Relaxed surfaces of Rh3Al4 (R-3m)

Miller indices refer to the conventional cell with roughly a = 4.2 Å, c = 20.3 Å. A slab's termination, or an adsorbate's site, needn't be the most stable one. Unless it was free, the lattice is the bulk crystal's, which may come from another functional.

A (0001) slab (8 Al and 6 Rh atoms), relaxed in RPBE:
14
Lattice="4.2432 0 0 -2.1216 3.6747 0 0 0 26.4604" pbc="T T F"
Al 0 0 7.298
Rh 2.122 1.225 8.144
Al 0 2.45 8.807
Rh 0 0 9.847
Al 2.122 1.225 10.768
Rh 0 2.45 11.455
Al 0 0 12.48
Al 0 2.45 13.981
Rh 0 0 15.005
Al 2.122 1.225 15.692
Rh 0 2.45 16.613
Al 0 0 17.654
Rh 2.122 1.225 18.316
Al 0 2.45 19.162

A (0001) slab with CO added as an adsorbate (24 Al, 1 C, 1 O and 18 Rh atoms), relaxed in RPBE with the first 30 atoms held:
44
Lattice="0 7.3494 0 -6.3648 3.6747 0 0 0 26.4604" pbc="T T F"
Al 0 0 6.048
Al -2.122 3.675 6.048
Al -4.243 7.349 6.048
Rh -2.122 1.225 6.894
Rh -4.243 4.9 6.894
Rh 0 4.9 6.894
Al -4.243 2.45 7.557
Al 0 2.45 7.557
Al -2.122 6.125 7.557
Rh 0 0 8.597
Rh -2.122 3.675 8.597
Rh -4.243 7.349 8.597
Al -2.122 1.225 9.518
Al -4.243 4.9 9.518
Al 0 4.9 9.518
Rh -4.243 2.45 10.205
Rh 0 2.45 10.205
Rh -2.122 6.125 10.205
Al 0 0 11.23
Al -2.122 3.675 11.23
Al -4.243 7.349 11.23
Al -4.243 2.45 12.731
Al 0 2.45 12.731
Al -2.122 6.125 12.731
Rh 0 0 13.755
Rh -2.122 3.675 13.755
Rh -4.243 7.349 13.755
Al -2.122 1.225 14.442
Al -4.243 4.9 14.442
Al 0 4.9 14.442
Rh -4.243 2.492 15.404
Rh -6.329 6.104 15.404
Rh -2.158 6.104 15.404
Al -6.349 3.684 16.371
Al -2.138 3.684 16.371
Al -4.243 7.331 16.371
Rh -2.122 1.225 17.078
Rh 0 4.9 17.078
Rh -4.243 4.9 17.379
Al -0.139 2.53 17.921
Al -1.982 6.205 17.921
Al -4.244 9.638 17.921
C -4.243 4.9 19.261
O -4.242 4.9 20.43
